Relaxed surfaces of Ag2CdMgI6 (R3)

Miller indices refer to the conventional cell with roughly a = 7.5 Å, c = 22.8 Å. A slab's termination, or an adsorbate's site, needn't be the most stable one. Unless it was free, the lattice is the bulk crystal's, which may come from another functional.

A (0001) slab (4 Ag, 2 Cd, 12 I and 2 Mg atoms), relaxed in r2SCAN with the first 8 atoms held:
20
Lattice="7.5829 0 0 -3.7914 6.567 0 0 0 25.0269" pbc="T T F"
Ag 0 4.378 10.425
I 5.195 0.18 10.673
I 1.35 1.978 10.673
I 4.83 4.409 10.673
I -1.041 2.244 14.354
I 2.369 4.543 14.354
I -1.327 6.347 14.354
Ag 3.791 2.189 14.627
I 2.376 0.166 7.194
I 6.251 1.974 7.194
I 2.747 4.427 7.194
Ag 0 4.378 7.516
Mg 0 0 8.933
Cd 3.791 2.189 8.915
Cd 0 0 16.084
Mg 0 4.378 16.104
Ag 3.791 2.189 17.531
I 1.042 2.227 17.833
I -2.384 4.551 17.833
I 1.342 6.356 17.833

A (10-17) slab (8 Ag, 4 Cd, 24 I and 4 Mg atoms), relaxed in r2SCAN with the first 16 atoms held:
40
Lattice="7.5829 0 0 -3.7914 16.9108 0 0 0 27.9025" pbc="T T F"
Mg 3.791 3.501 11.617
I 1.35 8.389 11.996
I 2.464 0.977 12.368
I 5.195 10.018 12.756
I 6.16 2.612 13.131
Cd 3.791 7.456 13.495
I 1.038 12.136 13.745
Ag 0 4.86 13.88
Ag 3.791 12.06 13.983
I 2.75 4.695 14.104
Mg 0 9.451 14.395
I -2.442 14.339 14.774
I -1.327 6.928 15.146
I 1.404 15.968 15.535
I 2.369 8.562 15.909
Cd 0 13.406 16.273
I 1.764 14.593 7.445
I 1.34 0.353 8.227
Ag 0.356 16.719 8.493
I 5.179 2.348 9.2
Mg 3.836 14.983 9.159
I 1.449 4.13 9.969
I -1.696 13.454 10.099
Cd 0.036 1.611 10.728
I 4.841 6.161 10.954
Ag -0.276 15.595 11.092
Ag -0.003 6.103 11.253
I 2.547 15.771 11.493
I 1.23 1.075 16.382
Ag 3.803 10.814 16.609
Ag 4.038 1.305 16.782
I -1.042 10.662 16.894
Mg 3.766 15.329 17.162
I 5.412 3.485 17.771
I 2.434 12.827 17.916
I -1.466 14.585 18.708
Cd -0.054 2.014 18.782
Ag 3.459 0.166 19.396
I 2.456 16.49 19.625
I 2.098 2.311 20.487

A (10-14) slab (6 Ag, 3 Cd, 18 I and 3 Mg atoms), relaxed in r2SCAN with the first 10 atoms held:
30
Lattice="7.5829 0 0 0 11.3071 0 0 0 28.4223" pbc="T T F"
Mg 3.791 3.965 12.804
I 4.83 6.727 12.834
I 2.464 1.334 12.912
Ag 0 6.594 13.046
I 6.16 2.731 14.054
I 1.35 8.609 14.372
Ag 0 4.726 15.332
I 2.75 4.511 15.508
I 5.195 10.002 15.51
Cd 3.791 7.337 15.596
I 5.538 10.645 7.349
I 1.329 1.738 8.743
Ag 4.136 1.151 8.884
Mg 0.035 10.605 9.095
I 2.089 8.895 9.636
I 5.174 3.445 10.182
Ag 3.516 10.721 11.125
I 1.445 4.958 11.358
Cd 0.03 2.342 11.478
I 6.339 10.799 11.557
I 1.234 0.453 16.811
Mg 7.563 8.998 16.928
I 6.226 6.396 17.054
Ag 4.042 0.588 17.251
I 2.331 7.887 18.244
I 5.425 2.453 18.743
Cd 7.541 0.781 19.373
Ag 3.473 10.142 19.506
I 6.262 9.522 19.604
I 2.121 0.658 21.085

A (01-15) slab (6 Ag, 3 Cd, 18 I and 3 Mg atoms), relaxed in r2SCAN with the first 12 atoms held:
30
Lattice="7.5829 0 0 3.7914 13.0758 0 0 0 27.094" pbc="T T F"
I 8.621 8.929 11.378
I 2.75 1.552 12.051
Ag 7.583 1.655 12.31
Mg 3.791 4.295 12.347
I 5.141 6.894 12.708
I 10.047 12.565 13.399
I 8.987 5.388 13.692
I 6.16 11.055 14.386
Cd 3.791 0.614 14.718
Ag 7.583 3.27 14.781
I 4.83 3.432 14.971
I 2.75 9.131 15.644
I 9.412 9.367 7.186
I 6.125 6.809 8.424
Ag 3.342 7.522 8.57
Mg 7.331 9.249 8.929
I 5.214 10.818 9.654
I 2.38 5.12 9.778
I 6.118 3.43 10.785
Cd 7.523 6.049 11.133
Ag 3.892 8.844 11.089
Mg 3.847 11.917 15.935
Ag 7.497 9.14 15.969
I 1.385 1.437 16.299
I 9.076 12.856 17.316
I 6.206 7.119 17.379
Cd 4.036 8.647 18.184
Ag 8.016 10.498 18.483
I 5.239 11.216 18.578
I 9.46 8.618 19.905
